Relaxed crystal structures

Nb5Zn2Si (I4/mcm), relaxed in r2SCAN:
{"group": "I4/mcm", "cell": {"a": 10.284, "c": 4.951}, "sites": [["Nb", "4b", 0, 0.5, 0.25], ["Nb", "16k", 0.0772, 0.2131, 0], ["Si", "4a", 0, 0, 0.25], ["Zn", "8h", 0.1649, 0.6649, 0]]}

Nb5BeZn2 (I4/mcm), relaxed in r2SCAN:
{"group": "I4/mcm", "cell": {"a": 10.235, "c": 4.871}, "sites": [["Nb", "4b", 0, 0.5, 0.25], ["Nb", "16k", 0.0745, 0.2068, 0], ["Be", "4a", 0, 0, 0.25], ["Zn", "8h", 0.166, 0.666, 0]]}

Nb5Cu2Si (I4/mcm), relaxed in r2SCAN:
{"group": "I4/mcm", "cell": {"a": 10.123, "c": 4.953}, "sites": [["Nb", "4b", 0, 0.5, 0.25], ["Nb", "16k", 0.0787, 0.2145, 0], ["Si", "4a", 0, 0, 0.25], ["Cu", "8h", 0.164, 0.664, 0]]}

Nb5V2Si (I4/mcm), relaxed in r2SCAN:
{"group": "I4/mcm", "cell": {"a": 10.206, "c": 5.05}, "sites": [["Nb", "4b", 0, 0.5, 0.25], ["Nb", "16k", 0.0722, 0.2233, 0], ["Si", "4a", 0, 0, 0.25], ["V", "8h", 0.1802, 0.6802, 0]]}

Nb5In2Si (I4/mcm), relaxed in r2SCAN:
{"group": "I4/mcm", "cell": {"a": 10.743, "c": 5.032}, "sites": [["Nb", "4b", 0, 0.5, 0.25], ["Nb", "16k", 0.0689, 0.2073, 0], ["Si", "4a", 0, 0, 0.25], ["In", "8h", 0.1693, 0.6693, 0]]}

Nb5CoAl2 (I4/mcm), relaxed in PBEsol:
{"group": "I4/mcm", "cell": {"a": 10.349, "c": 4.861}, "sites": [["Nb", "4b", 0, 0.5, 0.25], ["Nb", "16k", 0.0737, 0.2083, 0], ["Co", "4a", 0, 0, 0.25], ["Al", "8h", 0.166, 0.666, 0]]}

Nb4VBeZn2 (I4/mcm), relaxed in r2SCAN:
{"group": "I4/mcm", "cell": {"a": 10.151, "c": 4.782}, "sites": [["V", "4b", 0, 0.5, 0.25], ["Nb", "16k", 0.0774, 0.2073, 0], ["Be", "4a", 0, 0, 0.25], ["Zn", "8h", 0.1596, 0.6596, 0]]}

Nb5NiAl2 (I4/mcm), relaxed in PBEsol:
{"group": "I4/mcm", "cell": {"a": 10.342, "c": 4.855}, "sites": [["Nb", "4b", 0, 0.5, 0.25], ["Nb", "16k", 0.0729, 0.2121, 0], ["Ni", "4a", 0, 0, 0.25], ["Al", "8h", 0.167, 0.667, 0]]}

Nb5P3 (I4/mcm), relaxed in PBEsol:
{"group": "I4/mcm", "cell": {"a": 9.702, "c": 5.077}, "sites": [["Nb", "4b", 0, 0.5, 0.25], ["Nb", "16k", 0.0776, 0.2175, 0], ["P", "4a", 0, 0, 0.25], ["P", "8h", 0.1638, 0.6638, 0]]}

Nb4MoSiP2 (I4/mcm), relaxed in r2SCAN:
{"group": "I4/mcm", "cell": {"a": 9.783, "c": 5.052}, "sites": [["Mo", "4b", 0, 0.5, 0.25], ["Nb", "16k", 0.0797, 0.2201, 0], ["Si", "4a", 0, 0, 0.25], ["P", "8h", 0.161, 0.661, 0]]}

Nb4MoSi2P (I4/mcm), relaxed in r2SCAN:
{"group": "I4/mcm", "cell": {"a": 9.89, "c": 5.031}, "sites": [["Mo", "4b", 0, 0.5, 0.25], ["Nb", "16k", 0.0773, 0.2174, 0], ["P", "4a", 0, 0, 0.25], ["Si", "8h", 0.1617, 0.6617, 0]]}

Nb5SiAs2 (I4/mcm), relaxed in r2SCAN:
{"group": "I4/mcm", "cell": {"a": 10.082, "c": 5.121}, "sites": [["Nb", "4b", 0, 0.5, 0.25], ["Nb", "16k", 0.0753, 0.2174, 0], ["Si", "4a", 0, 0, 0.25], ["As", "8h", 0.1658, 0.6658, 0]]}

Nb4MoGe2P (I4/mcm), relaxed in r2SCAN:
{"group": "I4/mcm", "cell": {"a": 10.013, "c": 5.051}, "sites": [["Mo", "4b", 0, 0.5, 0.25], ["Nb", "16k", 0.0754, 0.2153, 0], ["P", "4a", 0, 0, 0.25], ["Ge", "8h", 0.1633, 0.6633, 0]]}

TiNb4BeZn2 (I4/mcm), relaxed in PBEsol:
{"group": "I4/mcm", "cell": {"a": 10.152, "c": 4.751}, "sites": [["Ti", "4b", 0, 0.5, 0.25], ["Nb", "16k", 0.0763, 0.2067, 0], ["Be", "4a", 0, 0, 0.25], ["Zn", "8h", 0.1628, 0.6628, 0]]}

Nb5BeSi2 (I4/mcm), relaxed in PBEsol:
{"group": "I4/mcm", "cell": {"a": 9.924, "c": 4.957}, "sites": [["Nb", "4b", 0, 0.5, 0.25], ["Nb", "16k", 0.0749, 0.2122, 0], ["Be", "4a", 0, 0, 0.25], ["Si", "8h", 0.1648, 0.6648, 0]]}

Nb4MoBeSi2 (I4/mcm), relaxed in r2SCAN:
{"group": "I4/mcm", "cell": {"a": 9.876, "c": 4.994}, "sites": [["Mo", "4b", 0, 0.5, 0.25], ["Nb", "16k", 0.0765, 0.2145, 0], ["Be", "4a", 0, 0, 0.25], ["Si", "8h", 0.1611, 0.6611, 0]]}

Nb4MoGaAl2 (I4/mcm), relaxed in r2SCAN:
{"group": "I4/mcm", "cell": {"a": 10.293, "c": 5.04}, "sites": [["Mo", "4b", 0, 0.5, 0.25], ["Nb", "16k", 0.0751, 0.223, 0], ["Ga", "4a", 0, 0, 0.25], ["Al", "8h", 0.1635, 0.6635, 0]]}

Nb4MoGaAl2 (I4/mcm), relaxed in r2SCAN:
{"group": "I4/mcm", "cell": {"a": 6.723, "c": 11.813}, "sites": [["Mo", "4c", 0, 0, 0], ["Nb", "16l", 0.1635, 0.6635, 0.1557], ["Ga", "4a", 0, 0, 0.25], ["Al", "8h", 0.3658, 0.8658, 0]]}

Nb4MoGaAl2 (Fmmm), relaxed in r2SCAN:
{"group": "Fmmm", "cell": {"a": 14.436, "b": 14.55, "c": 5.08}, "sites": [["Mo", "8i", 0, 0, 0.2552], ["Nb", "16o", 0.0994, 0.175, 0], ["Nb", "16o", 0.3222, 0.0991, 0], ["Al", "8f", 0.25, 0.25, 0.25], ["Ga", "8g", 0.1616, 0, 0], ["Al", "8h", 0, 0.3373, 0]]}
